Relaxed structures from a DFT study of interstitial O in a stack of amorphous SiO2 between Ru(0001) electrodes with 1.1 more O per nm²

They can include metastable forms and reference structures, such as a clean host or a free molecule. Learned potentials proposed many of the starting structures, and made any amorphous part.

A periodic cell (O75Ru75Si36), relaxed in r2SCAN:
186
Lattice="9.7515 0 0 0.3751 9.7442 0 0.5397 -0.2174 29.5115" pbc="T T T"
Ru 9.406 0.502 0.035
Ru 7.515 2.514 0.022
Ru 3.037 3.825 0.001
Ru 5.666 4.456 0.027
Ru 1.205 5.758 0.026
Ru 3.737 6.348 0.003
Ru 6.417 7.013 0.042
Ru 9.043 7.696 0.044
Ru 4.545 8.932 0.032
Ru 1.906 8.376 0.069
Ru 7.167 9.617 0.056
Ru 3.769 0.772 2.039
Ru 6.396 1.424 2.043
Ru 1.896 2.715 2.025
Ru 4.528 3.356 2.045
Ru 1.146 0.13 2.079
Ru 9.033 2.06 2.068
Ru 7.149 4.011 2.062
Ru 9.78 4.655 2.063
Ru 2.653 5.309 2.093
Ru 5.284 5.96 2.053
Ru 7.895 6.614 2.072
Ru 0.743 7.238 2.107
Ru 3.415 7.898 2.092
Ru 6.043 8.556 2.091
Ru 8.666 9.206 2.086
Ru 9.407 0.563 4.215
Ru 2.293 1.21 4.203
Ru 4.912 1.854 4.205
Ru 7.525 2.5 4.223
Ru 0.408 3.15 4.215
Ru 3.03 3.789 4.19
Ru 5.654 4.45 4.217
Ru 8.293 5.097 4.199
Ru 1.163 5.737 4.222
Ru 3.794 6.394 4.211
Ru 6.407 7.039 4.232
Ru 9.035 7.693 4.236
Ru 1.908 8.34 4.22
Ru 4.537 9.008 4.192
Ru 7.155 9.648 4.226
Ru 1.157 0.118 6.348
Ru 5.275 5.965 6.324
Ru 0.795 7.265 6.349
Ru 8.669 9.222 6.348
Ru 3.778 0.767 6.352
Ru 6.401 1.42 6.381
Ru 9.036 2.068 6.358
Ru 1.897 2.715 6.363
Ru 4.532 3.367 6.375
Ru 7.145 4.023 6.382
Ru 9.781 4.659 6.352
Ru 2.663 5.323 6.392
Ru 7.907 6.599 6.375
Ru 3.414 7.905 6.378
Ru 6.024 8.56 6.371
Ru 9.425 0.576 8.402
Ru 2.274 1.2 8.415
Ru 4.904 1.878 8.414
Ru 7.495 2.5 8.416
Ru 0.426 3.135 8.412
Ru 2.973 3.75 8.402
Ru 8.315 5.063 8.439
Ru 1.208 5.747 8.414
Ru 9.009 7.74 8.387
Ru 1.95 8.35 8.417
Ru 4.493 9.057 8.409
Ru 7.171 9.668 8.41
Ru 5.66 4.341 8.471
Ru 3.677 6.429 8.474
Ru 6.488 7.12 8.466
O 5.233 5.944 9.566
O 7.841 7.801 10.108
O 8.204 5.168 10.416
Si 8.155 6.583 11.177
O 9.611 6.851 11.876
O 6.936 6.642 12.244
O 5.58 8.902 12.638
O 2.756 0.536 12.875
O 4.357 6.519 13.001
Si 5.764 7.327 13.092
O 1.885 5.613 13.159
Si 0.77 6.814 13.2
O 1.59 8.19 13.409
Si 4.27 0.195 13.464
O 5.014 1.571 13.897
Si 3.362 5.57 13.867
O 4.099 4.122 13.992
Si 2.454 9.345 14.079
O 9.476 6.76 14.438
O 6.235 7.283 14.627
O 0.455 2.711 14.73
O 3.966 9.015 14.674
Si 4.429 2.779 14.842
O 8.011 4.444 14.753
O 1.251 0.353 15.248
O 3.032 2.264 15.436
O 3.041 6.122 15.364
Si 8.74 5.79 15.465
Si 9.081 3.506 15.562
Si 1.507 1.896 15.682
O 5.442 3.008 16.09
O 9.818 4.837 16.237
Si 6.329 7.227 16.219
O 7.774 6.548 16.496
O 8.536 2.518 16.752
Si 3.506 6.522 16.844
O 6.332 8.723 16.809
O 5.134 6.354 16.892
O 1.235 2.305 17.238
O 3.161 8.069 17.204
Si 5.666 2.726 17.677
O 6.34 1.278 17.974
Si 9.582 2.584 18.034
O 2.728 5.669 18
Si 6.24 9.507 18.213
O 4.22 2.823 18.404
O 6.619 3.826 18.353
O 4.344 -0.139 18.736
O 9.234 4.013 18.739
Si 3.44 8.644 18.695
O 2.174 9.511 19.124
O 9.619 1.507 19.245
Si 7.757 4.44 19.299
O 7.432 6.019 19.323
O 7.078 8.694 19.32
Si 2.852 5.98 19.61
O 3.737 7.357 19.667
Si 3.673 3.059 19.901
Si 1.228 0.994 19.992
O 2.29 2.228 20.107
Si 7.579 7.405 20.133
O 3.466 4.633 20.224
O 9.146 7.62 20.386
O 1.574 6.326 20.524
O 7.737 3.837 20.806
O 4.833 2.65 20.97
O 0.862 0.375 21.422
Si 10.086 6.818 21.42
O 6.817 7.225 21.558
O 9.398 5.493 22.052
Si 8.507 4.149 22.185
O 3.621 1.027 22.474
Si 4.684 2.247 22.517
O 10.299 7.87 22.634
O 9.42 2.9 22.696
Si 1.303 9.3 22.805
Si 6.72 7.868 23.035
O 7.774 9.129 23.1
O 6.011 1.629 23.192
O 5.244 8.49 23.227
O 7.356 4.352 23.294
O 2.724 8.72 23.294
O 4.159 3.492 23.422
Si 4.068 9.533 23.511
O 0.557 0.69 23.92
Si 6.959 0.637 24.045
Si 9.528 2.101 24.116
O 6.953 6.755 24.193
O 8.08 1.614 24.641
Si 7.068 5.194 24.633
Si 4.203 4.122 24.915
O 3.796 0.52 24.953
O 3.26 5.409 25.085
O 10.123 3.112 25.241
O 6.281 -0.162 25.266
O 5.708 4.592 25.279
O 8.241 4.966 25.711
O 3.626 2.989 25.958
Si 9.636 4.329 26.241
O 0.938 5.567 26.21
Si 3.805 1.432 26.273
O 2.699 7.672 26.306
Si 2.478 6.045 26.363
Si 5.946 -0.196 26.832
O 5.253 1.305 27.079
O 2.703 0.617 27.185
O 5.027 8.568 27.224
Si 3.315 8.67 27.462
O 7.664 9.202 27.585
O 9.459 3.741 27.747
O 3.042 5.462 27.786
Ru 2.775 0.985 29.493
Ru 5.42 1.658 29.482
Ru 0.893 2.951 29.496
Ru 8.827 4.856 29.491

A periodic cell (O75Ru75Si36), relaxed in r2SCAN:
186
Lattice="9.7515 0 0 0.3751 9.7442 0 0.5397 -0.2174 29.5115" pbc="T T T"
Ru 9.437 0.489 0.034
Ru 7.551 2.502 0.02
Ru 3.074 3.81 0.008
Ru 5.697 4.444 0.03
Ru 1.238 5.748 0.028
Ru 6.445 6.997 0.039
Ru 9.078 7.685 0.044
Ru 4.572 8.919 0.035
Ru 1.933 8.361 0.07
Ru 7.198 9.607 0.051
Ru 3.806 0.751 2.046
Ru 6.432 1.404 2.039
Ru 1.93 2.709 2.031
Ru 4.556 3.343 2.036
Ru 1.176 0.114 2.081
Ru 9.069 2.042 2.066
Ru 7.188 4.005 2.066
Ru 9.811 4.644 2.071
Ru 2.687 5.292 2.092
Ru 5.322 5.951 2.063
Ru 7.927 6.599 2.071
Ru 0.776 7.223 2.107
Ru 3.451 7.887 2.093
Ru 6.074 8.541 2.089
Ru 8.698 9.193 2.081
Ru 9.436 0.547 4.21
Ru 2.324 1.195 4.186
Ru 4.943 1.837 4.197
Ru 7.572 2.48 4.2
Ru 0.45 3.135 4.225
Ru 3.07 3.773 4.209
Ru 5.693 4.432 4.209
Ru 8.321 5.082 4.221
Ru 1.195 5.716 4.227
Ru 3.83 6.385 4.199
Ru 6.443 7.022 4.239
Ru 9.073 7.68 4.236
Ru 1.941 8.326 4.21
Ru 4.572 8.994 4.213
Ru 7.184 9.64 4.233
Ru 1.192 0.096 6.348
Ru 4.579 3.355 6.303
Ru 0.835 7.253 6.349
Ru 3.827 0.76 6.378
Ru 6.426 1.407 6.404
Ru 9.077 2.048 6.355
Ru 1.95 2.711 6.38
Ru 7.184 4.009 6.376
Ru 9.81 4.646 6.367
Ru 2.7 5.285 6.39
Ru 5.315 5.935 6.38
Ru 7.956 6.582 6.354
Ru 3.442 7.909 6.354
Ru 6.059 8.545 6.358
Ru 8.703 9.203 6.353
Ru 9.449 0.566 8.402
Ru 2.267 1.142 8.406
Ru 7.625 2.448 8.398
Ru 0.484 3.124 8.419
Ru 8.298 5.053 8.45
Ru 1.26 5.726 8.416
Ru 3.791 6.447 8.4
Ru 6.483 7.036 8.419
Ru 9.046 7.718 8.392
Ru 1.956 8.329 8.413
Ru 4.535 9.014 8.422
Ru 7.187 9.678 8.431
Ru 4.959 1.736 8.476
Ru 2.966 3.817 8.477
Ru 5.729 4.485 8.469
O 4.543 3.331 9.58
O 7.796 7.797 10.068
O 8.143 5.172 10.432
Si 8.096 6.603 11.165
O 9.544 6.883 11.877
O 6.861 6.674 12.213
O 5.52 8.93 12.632
O 2.697 0.567 12.877
O 4.303 6.538 12.999
Si 5.706 7.357 13.086
O 1.829 5.638 13.15
Si 0.713 6.839 13.194
O 1.533 8.215 13.402
Si 4.213 0.224 13.46
O 4.964 1.595 13.893
Si 3.304 5.592 13.864
O 4.036 4.143 14.003
Si 2.399 9.367 14.077
O 9.425 6.78 14.437
O 6.193 7.308 14.614
O 0.43 2.736 14.738
O 3.913 9.034 14.665
Si 4.384 2.8 14.846
O 7.976 4.455 14.752
O 1.203 0.37 15.253
O 2.979 6.153 15.357
O 3 2.266 15.453
Si 8.696 5.805 15.464
Si 9.049 3.525 15.567
Si 1.471 1.91 15.691
O 5.406 3.029 16.087
O 9.775 4.861 16.241
Si 6.281 7.243 16.208
O 7.722 6.562 16.489
O 8.506 2.533 16.755
Si 3.459 6.541 16.835
O 6.281 8.734 16.806
O 5.085 6.363 16.87
O 1.202 2.32 17.247
O 3.127 8.088 17.201
Si 5.632 2.74 17.674
O 6.305 1.289 17.965
Si 9.548 2.597 18.041
O 2.687 5.686 17.992
Si 6.204 9.52 18.21
O 4.188 2.833 18.403
O 6.587 3.835 18.354
O 4.311 -0.125 18.742
O 9.201 4.027 18.742
Si 3.406 8.661 18.693
O 2.14 9.531 19.112
O 9.586 1.523 19.255
Si 7.725 4.452 19.301
O 7.404 6.031 19.321
O 7.047 8.704 19.313
Si 2.818 5.993 19.602
O 3.7 7.371 19.661
Si 3.643 3.073 19.9
Si 1.2 1.008 19.992
O 2.261 2.241 20.11
Si 7.549 7.418 20.131
O 3.438 4.648 20.215
O 9.115 7.637 20.389
O 1.539 6.335 20.515
O 7.706 3.849 20.808
O 4.804 2.666 20.968
O 0.848 0.375 21.42
Si 10.058 6.831 21.417
O 6.788 7.233 21.556
O 9.369 5.506 22.048
Si 8.487 4.156 22.182
O 3.613 1.021 22.467
Si 4.671 2.247 22.512
O 10.285 7.878 22.634
O 9.41 2.91 22.685
Si 1.291 9.306 22.805
Si 6.705 7.869 23.037
O 7.763 9.127 23.095
O 6.006 1.625 23.168
O 5.23 8.489 23.24
O 7.346 4.35 23.301
O 2.709 8.726 23.301
O 4.151 3.481 23.433
Si 4.056 9.536 23.513
O 0.547 0.701 23.915
Si 6.953 0.642 24.033
Si 9.519 2.113 24.106
O 6.946 6.755 24.192
O 8.069 1.624 24.627
Si 7.062 5.196 24.639
O 3.793 0.533 24.95
Si 4.199 4.119 24.922
O 3.253 5.404 25.083
O 10.114 3.123 25.231
O 6.279 -0.15 25.26
O 5.702 4.594 25.284
O 8.235 4.971 25.718
O 3.628 2.99 25.974
Si 9.634 4.334 26.241
O 0.936 5.574 26.212
Si 3.81 1.431 26.28
O 2.711 7.669 26.307
Si 2.478 6.043 26.364
Si 5.958 -0.193 26.828
O 5.259 1.303 27.084
O 2.716 0.608 27.192
O 5.045 8.564 27.221
Si 3.334 8.661 27.465
O 7.681 9.213 27.578
O 9.471 3.737 27.747
O 3.049 5.457 27.783
Ru 2.804 0.972 29.495
Ru 5.449 1.643 29.482
Ru 0.928 2.941 29.503
Ru 8.861 4.84 29.5
Ru 4.317 6.113 29.506

A periodic cell (O75Ru75Si36), relaxed in r2SCAN:
186
Lattice="9.7515 0 0 0.3751 9.7442 0 0.5397 -0.2174 29.5115" pbc="T T T"
Ru 9.456 0.475 0.039
Ru 7.564 2.485 0.025
Ru 3.095 3.795 0.021
Ru 5.716 4.427 0.027
Ru 1.254 5.732 0.03
Ru 3.789 6.321 0.01
Ru 6.465 6.985 0.041
Ru 9.1 7.67 0.047
Ru 4.592 8.904 0.036
Ru 7.22 9.589 0.049
Ru 1.956 8.349 0.071
Ru 6.449 1.39 2.043
Ru 1.955 2.687 2.038
Ru 1.199 0.102 2.082
Ru 3.824 0.736 2.053
Ru 9.083 2.025 2.073
Ru 4.578 3.324 2.051
Ru 7.206 3.982 2.064
Ru 9.826 4.624 2.072
Ru 2.71 5.275 2.078
Ru 5.34 5.937 2.065
Ru 7.947 6.584 2.074
Ru 0.793 7.213 2.112
Ru 3.476 7.87 2.104
Ru 6.094 8.525 2.092
Ru 8.719 9.173 2.085
Ru 9.463 0.525 4.215
Ru 2.351 1.186 4.215
Ru 4.967 1.817 4.216
Ru 7.583 2.466 4.223
Ru 0.465 3.113 4.201
Ru 3.089 3.767 4.212
Ru 5.722 4.41 4.2
Ru 8.345 5.065 4.216
Ru 1.218 5.703 4.205
Ru 3.85 6.36 4.221
Ru 6.463 7.006 4.242
Ru 9.091 7.658 4.247
Ru 1.96 8.315 4.198
Ru 4.591 8.967 4.227
Ru 7.212 9.622 4.231
Ru 1.218 0.088 6.348
Ru 2.714 5.287 6.309
Ru 3.838 0.738 6.359
Ru 6.467 1.384 6.393
Ru 9.088 2.032 6.355
Ru 1.975 2.694 6.382
Ru 4.575 3.333 6.395
Ru 7.228 3.988 6.368
Ru 9.843 4.64 6.378
Ru 5.32 5.933 6.388
Ru 7.973 6.561 6.356
Ru 0.86 7.217 6.361
Ru 3.474 7.87 6.388
Ru 6.084 8.536 6.37
Ru 8.724 9.187 6.361
Ru 9.493 0.539 8.403
Ru 2.357 1.196 8.428
Ru 4.944 1.863 8.427
Ru 7.583 2.45 8.418
Ru 0.429 3.059 8.401
Ru 5.746 4.365 8.404
Ru 6.452 7.077 8.434
Ru 9.12 7.692 8.414
Ru 1.937 8.376 8.397
Ru 4.552 8.946 8.43
Ru 7.245 9.612 8.427
Ru 3.116 3.661 8.483
Ru 8.358 5.032 8.456
Ru 1.171 5.749 8.459
Ru 3.934 6.446 8.487
O 2.736 5.284 9.576
O 7.788 7.817 10.049
O 8.048 5.186 10.421
Si 8.058 6.618 11.154
O 9.514 6.869 11.859
O 6.828 6.712 12.203
O 5.479 8.953 12.62
O 2.658 0.588 12.87
O 4.275 6.555 12.999
O 1.801 5.651 13.149
Si 5.671 7.383 13.081
Si 0.682 6.847 13.18
O 1.493 8.231 13.383
Si 4.173 0.244 13.452
O 4.93 1.613 13.883
Si 3.275 5.609 13.864
O 4.009 4.161 14.008
Si 2.36 9.38 14.065
O 9.391 6.792 14.421
O 6.167 7.34 14.607
O 0.404 2.751 14.735
O 7.949 4.466 14.749
O 3.874 9.047 14.653
Si 4.357 2.814 14.845
O 1.167 0.382 15.245
O 2.973 2.275 15.449
O 2.947 6.174 15.355
Si 8.669 5.819 15.455
Si 9.024 3.539 15.565
Si 1.443 1.92 15.686
O 5.382 3.035 16.085
O 9.75 4.879 16.235
Si 6.256 7.261 16.2
O 7.697 6.579 16.478
O 8.483 2.547 16.753
Si 3.437 6.556 16.832
O 6.256 8.748 16.809
O 5.063 6.374 16.855
O 1.179 2.329 17.243
O 3.114 8.104 17.202
Si 5.614 2.75 17.673
O 6.289 1.301 17.966
Si 9.527 2.606 18.039
O 2.67 5.7 17.991
Si 6.189 9.532 18.214
O 4.17 2.841 18.402
O 6.567 3.848 18.353
O 9.183 4.037 18.74
Si 3.393 8.673 18.696
O 4.297 -0.111 18.752
O 2.125 9.54 19.116
O 9.569 1.533 19.253
Si 7.707 4.464 19.299
O 7.389 6.044 19.314
O 7.036 8.717 19.313
Si 2.806 6.004 19.602
O 3.69 7.381 19.66
Si 3.628 3.081 19.9
Si 1.183 1.019 19.992
O 2.244 2.253 20.11
Si 7.538 7.429 20.128
O 3.426 4.657 20.212
O 9.104 7.644 20.386
O 1.531 6.347 20.518
O 7.689 3.865 20.808
O 4.79 2.672 20.968
O 0.83 0.387 21.42
Si 10.047 6.841 21.418
O 6.78 7.239 21.554
O 9.361 5.515 22.047
Si 8.478 4.165 22.18
O 3.599 1.038 22.477
Si 4.662 2.258 22.514
O 10.273 7.888 22.634
O 9.4 2.916 22.676
Si 1.281 9.316 22.804
Si 6.697 7.878 23.034
O 7.755 9.137 23.087
O 5.995 1.634 23.172
O 5.223 8.5 23.232
O 7.344 4.358 23.306
O 2.701 8.734 23.293
O 4.152 3.498 23.432
Si 4.048 9.544 23.514
O 0.543 0.712 23.916
Si 6.947 0.649 24.03
Si 9.513 2.123 24.1
O 6.939 6.765 24.191
O 8.064 1.632 24.623
Si 7.061 5.207 24.642
Si 4.202 4.128 24.924
O 3.787 0.529 24.956
O 3.256 5.415 25.081
O 10.11 3.138 25.221
O 6.279 -0.15 25.257
O 5.704 4.603 25.291
O 8.237 4.987 25.72
O 3.632 2.994 25.973
Si 9.64 4.349 26.235
O 0.94 5.589 26.205
Si 3.816 1.436 26.28
O 2.716 7.683 26.302
Si 2.483 6.056 26.362
Si 5.965 -0.191 26.827
O 5.266 1.305 27.081
O 2.727 0.614 27.203
O 5.054 8.563 27.225
Si 3.342 8.666 27.466
O 7.69 9.218 27.573
O 9.492 3.747 27.741
O 3.056 5.471 27.777
Ru 2.823 0.961 29.506
Ru 5.474 1.634 29.486
Ru 0.944 2.93 29.496
Ru 8.879 4.826 29.498

A periodic cell (O75Ru75Si36), relaxed in r2SCAN:
186
Lattice="9.7515 0 0 0.3751 9.7442 0 0.5397 -0.2174 29.5115" pbc="T T T"
Ru 9.452 0.498 0.041
Ru 7.56 2.508 0.024
Ru 3.086 3.82 0.004
Ru 5.711 4.444 0.029
Ru 1.245 5.754 0.024
Ru 3.785 6.339 0.003
Ru 6.462 7.005 0.04
Ru 9.087 7.687 0.044
Ru 4.585 8.925 0.038
Ru 7.212 9.609 0.05
Ru 1.944 8.367 0.072
Ru 3.816 0.76 2.037
Ru 6.445 1.418 2.043
Ru 1.941 2.712 2.03
Ru 4.574 3.351 2.048
Ru 1.19 0.127 2.085
Ru 9.078 2.052 2.075
Ru 7.195 4.006 2.065
Ru 9.824 4.648 2.069
Ru 2.699 5.3 2.089
Ru 5.329 5.952 2.062
Ru 7.939 6.605 2.07
Ru 0.784 7.227 2.108
Ru 3.467 7.886 2.096
Ru 6.087 8.54 2.089
Ru 8.715 9.196 2.085
Ru 9.455 0.55 4.222
Ru 2.344 1.202 4.2
Ru 4.96 1.839 4.201
Ru 7.571 2.488 4.228
Ru 0.462 3.136 4.232
Ru 3.08 3.792 4.196
Ru 5.706 4.432 4.226
Ru 8.339 5.087 4.217
Ru 1.207 5.724 4.216
Ru 3.841 6.388 4.222
Ru 6.455 7.031 4.241
Ru 9.081 7.687 4.234
Ru 1.952 8.335 4.193
Ru 4.585 8.995 4.207
Ru 7.21 9.644 4.203
Ru 3.83 0.759 6.281
Ru 0.846 7.257 6.345
Ru 1.22 0.12 6.376
Ru 6.442 1.414 6.413
Ru 9.084 2.059 6.359
Ru 1.963 2.692 6.383
Ru 4.587 3.339 6.398
Ru 7.209 4.009 6.367
Ru 9.824 4.658 6.366
Ru 2.71 5.309 6.373
Ru 5.319 5.953 6.366
Ru 7.969 6.58 6.357
Ru 3.463 7.917 6.372
Ru 6.059 8.557 6.379
Ru 8.719 9.206 6.356
Ru 9.495 0.58 8.413
Ru 7.549 2.479 8.422
Ru 0.517 3.126 8.417
Ru 3.053 3.847 8.408
Ru 5.68 4.397 8.421
Ru 8.322 5.063 8.444
Ru 1.25 5.733 8.41
Ru 3.83 6.423 8.423
Ru 6.466 7.1 8.424
Ru 9.078 7.728 8.404
Ru 1.904 8.299 8.404
Ru 7.26 9.632 8.406
Ru 2.233 1.228 8.485
Ru 5.031 1.919 8.492
Ru 4.585 8.897 8.475
O 3.823 0.75 9.575
O 7.792 7.81 10.064
O 8.088 5.18 10.411
Si 8.076 6.605 11.157
O 9.529 6.859 11.865
O 6.847 6.682 12.21
O 5.494 8.926 12.623
O 2.666 0.566 12.879
O 4.287 6.527 12.992
O 1.813 5.632 13.149
Si 5.684 7.356 13.08
Si 0.694 6.829 13.187
Si 4.186 0.219 13.448
O 1.505 8.21 13.397
O 4.942 1.588 13.885
Si 3.287 5.585 13.862
O 4.015 4.134 14.001
Si 2.375 9.36 14.075
O 9.4 6.769 14.425
O 6.171 7.304 14.609
O 0.419 2.727 14.739
O 7.961 4.441 14.749
O 3.891 9.023 14.654
Si 4.368 2.791 14.844
O 1.185 0.359 15.258
O 2.964 6.149 15.354
O 2.988 2.254 15.458
Si 8.677 5.795 15.457
Si 9.037 3.515 15.565
Si 1.458 1.9 15.693
O 5.395 3.022 16.081
O 9.76 4.856 16.236
Si 6.265 7.238 16.203
O 7.705 6.553 16.48
O 8.494 2.526 16.755
Si 3.445 6.536 16.832
O 6.269 8.729 16.802
O 5.071 6.358 16.867
O 1.189 2.313 17.248
O 3.115 8.084 17.198
Si 5.622 2.735 17.669
O 6.295 1.284 17.96
Si 9.536 2.59 18.042
O 2.674 5.681 17.99
Si 6.195 9.514 18.207
O 4.178 2.828 18.399
O 6.577 3.831 18.351
O 4.302 -0.129 18.74
O 9.19 4.021 18.741
Si 3.397 8.655 18.69
O 2.131 9.524 19.113
O 9.575 1.516 19.256
Si 7.713 4.447 19.3
O 7.395 6.027 19.319
O 7.04 8.7 19.308
Si 2.81 5.987 19.6
O 3.695 7.364 19.656
Si 3.635 3.067 19.897
Si 1.191 1.003 19.991
O 2.251 2.237 20.105
Si 7.543 7.415 20.128
O 3.431 4.642 20.212
O 9.109 7.633 20.384
O 1.535 6.333 20.516
O 7.695 3.846 20.808
O 4.795 2.656 20.965
O 0.843 0.373 21.421
Si 10.052 6.829 21.415
O 6.784 7.231 21.554
O 9.363 5.503 22.043
Si 8.481 4.153 22.18
O 3.599 1.029 22.48
Si 4.664 2.248 22.513
O 10.278 7.875 22.631
O 9.405 2.907 22.681
Si 1.285 9.303 22.806
Si 6.7 7.87 23.034
O 7.758 9.128 23.093
O 5.997 1.624 23.171
O 5.226 8.493 23.232
O 7.345 4.35 23.303
O 2.703 8.724 23.304
O 4.154 3.491 23.427
Si 4.05 9.536 23.517
O 0.54 0.699 23.916
Si 6.948 0.641 24.032
Si 9.514 2.112 24.104
O 6.941 6.756 24.19
O 8.064 1.625 24.625
Si 7.063 5.198 24.64
Si 4.203 4.121 24.919
O 3.789 0.523 24.959
O 3.257 5.407 25.083
O 10.111 3.124 25.228
O 6.276 -0.153 25.26
O 5.705 4.594 25.288
O 8.239 4.977 25.717
O 3.63 2.989 25.967
Si 9.637 4.336 26.239
O 0.942 5.573 26.21
Si 3.814 1.432 26.282
O 2.718 7.671 26.307
Si 2.484 6.045 26.364
Si 5.963 -0.191 26.831
O 5.265 1.307 27.083
O 2.722 0.613 27.202
O 5.05 8.567 27.232
Si 3.335 8.663 27.468
O 7.689 9.214 27.573
O 9.479 3.74 27.746
O 3.058 5.458 27.782
Ru 2.817 0.978 29.504
Ru 5.466 1.647 29.487
Ru 0.941 2.943 29.502
Ru 8.873 4.848 29.496

A periodic cell (O75Ru75Si36), relaxed in r2SCAN:
186
Lattice="9.7515 0 0 0.3751 9.7442 0 0.5397 -0.2174 29.5115" pbc="T T T"
Ru 9.444 0.503 0.04
Ru 7.557 2.513 0.026
Ru 3.077 3.823 0.007
Ru 5.703 4.451 0.028
Ru 1.237 5.759 0.028
Ru 3.777 6.344 -0.001
Ru 6.45 7.009 0.038
Ru 9.081 7.697 0.046
Ru 4.575 8.927 0.031
Ru 7.204 9.613 0.046
Ru 1.937 8.375 0.076
Ru 3.813 0.763 2.043
Ru 6.431 1.421 2.041
Ru 1.941 2.723 2.032
Ru 4.562 3.357 2.046
Ru 1.186 0.125 2.083
Ru 9.071 2.057 2.059
Ru 7.183 4.014 2.064
Ru 9.819 4.658 2.072
Ru 2.693 5.302 2.097
Ru 5.32 5.957 2.057
Ru 7.931 6.612 2.069
Ru 0.782 7.236 2.111
Ru 3.456 7.894 2.095
Ru 6.075 8.55 2.085
Ru 8.706 9.2 2.085
Ru 9.443 0.562 4.208
Ru 2.341 1.21 4.187
Ru 4.957 1.846 4.203
Ru 7.574 2.495 4.213
Ru 0.452 3.144 4.219
Ru 3.07 3.788 4.225
Ru 5.7 4.442 4.225
Ru 8.327 5.1 4.2
Ru 1.197 5.731 4.228
Ru 3.835 6.396 4.222
Ru 6.45 7.034 4.228
Ru 9.077 7.696 4.238
Ru 1.943 8.342 4.225
Ru 4.576 9.001 4.212
Ru 7.195 9.647 4.201
Ru 9.079 2.067 6.296
Ru 7.956 6.601 6.348
Ru 1.186 0.12 6.363
Ru 3.827 0.767 6.359
Ru 6.448 1.423 6.397
Ru 1.931 2.72 6.38
Ru 4.579 3.357 6.37
Ru 7.199 3.999 6.378
Ru 9.827 4.648 6.396
Ru 2.707 5.315 6.378
Ru 5.313 5.965 6.372
Ru 0.839 7.264 6.354
Ru 3.448 7.912 6.36
Ru 6.059 8.554 6.359
Ru 8.721 9.223 6.368
Ru 2.381 1.183 8.404
Ru 4.965 1.875 8.422
Ru 3.056 3.798 8.421
Ru 5.691 4.408 8.419
Ru 8.301 5.107 8.42
Ru 1.255 5.721 8.42
Ru 3.808 6.411 8.419
Ru 6.48 7.088 8.418
Ru 9.059 7.758 8.404
Ru 1.952 8.399 8.423
Ru 4.532 8.983 8.414
Ru 7.157 9.617 8.398
Ru 9.492 0.476 8.457
Ru 7.474 2.521 8.477
Ru 0.541 3.23 8.488
O 9.086 2.062 9.563
O 7.786 7.819 10.077
O 8.103 5.194 10.393
Si 8.082 6.609 11.158
O 9.538 6.858 11.865
O 6.857 6.67 12.219
O 5.507 8.92 12.631
O 2.684 0.557 12.877
O 4.295 6.525 12.997
Si 5.694 7.348 13.086
O 1.821 5.628 13.151
Si 0.702 6.826 13.188
O 1.517 8.205 13.398
Si 4.199 0.212 13.46
O 4.952 1.583 13.891
Si 3.295 5.582 13.865
O 4.027 4.132 14.005
Si 2.384 9.356 14.074
O 9.411 6.766 14.428
O 6.178 7.3 14.616
O 0.425 2.728 14.739
O 3.898 9.021 14.663
Si 4.377 2.788 14.847
O 7.966 4.442 14.754
O 1.191 0.36 15.252
O 2.971 6.144 15.358
O 2.993 2.253 15.455
Si 8.686 5.794 15.461
Si 9.042 3.514 15.567
Si 1.463 1.899 15.691
O 5.402 3.016 16.085
O 9.766 4.853 16.24
Si 6.271 7.232 16.209
O 7.714 6.553 16.486
O 8.5 2.523 16.755
Si 3.452 6.531 16.836
O 6.27 8.723 16.808
O 5.078 6.349 16.871
O 1.196 2.309 17.247
O 3.125 8.079 17.203
Si 5.629 2.728 17.673
O 6.301 1.277 17.965
Si 9.543 2.584 18.041
O 2.679 5.677 17.993
Si 6.2 9.508 18.212
O 4.183 2.822 18.399
O 6.583 3.823 18.356
O 4.308 -0.134 18.748
O 9.198 4.014 18.744
Si 3.405 8.648 18.696
O 2.137 9.512 19.121
O 9.581 1.508 19.252
Si 7.721 4.44 19.302
O 7.401 6.02 19.319
O 7.046 8.693 19.312
Si 2.816 5.982 19.603
O 3.705 7.356 19.66
Si 3.639 3.059 19.897
Si 1.195 0.995 19.992
O 2.258 2.227 20.106
Si 7.549 7.407 20.129
O 3.433 4.634 20.213
O 9.115 7.625 20.386
O 1.543 6.33 20.52
O 7.704 3.84 20.811
O 4.802 2.653 20.963
O 0.837 0.371 21.422
Si 10.057 6.823 21.418
O 6.79 7.221 21.555
O 9.371 5.496 22.046
Si 8.488 4.147 22.183
O 3.606 1.024 22.472
Si 4.669 2.245 22.51
O 10.28 7.87 22.634
O 9.411 2.901 22.686
Si 1.286 9.298 22.806
Si 6.703 7.863 23.033
O 7.76 9.123 23.088
O 6.001 1.621 23.171
O 5.229 8.486 23.228
O 7.351 4.344 23.305
O 2.708 8.719 23.291
O 4.157 3.488 23.424
Si 4.054 9.531 23.509
O 0.546 0.692 23.919
Si 6.95 0.635 24.03
Si 9.518 2.104 24.107
O 6.944 6.751 24.19
O 8.067 1.615 24.625
Si 7.066 5.193 24.64
O 3.789 0.519 24.95
Si 4.204 4.119 24.916
O 3.262 5.408 25.084
O 10.111 3.115 25.233
O 6.276 -0.162 25.254
O 5.707 4.588 25.285
O 8.241 4.971 25.719
O 3.625 2.986 25.959
Si 9.638 4.33 26.242
O 0.945 5.565 26.211
Si 3.811 1.429 26.272
O 2.712 7.67 26.309
Si 2.485 6.044 26.365
Si 5.96 -0.192 26.824
O 5.263 1.306 27.07
O 2.718 0.613 27.192
O 5.045 8.568 27.223
Si 3.333 8.667 27.466
O 7.683 9.212 27.571
O 9.478 3.736 27.75
O 3.055 5.464 27.787
Ru 2.812 0.987 29.497
Ru 5.458 1.655 29.481
Ru 0.931 2.954 29.508
Ru 8.867 4.854 29.497
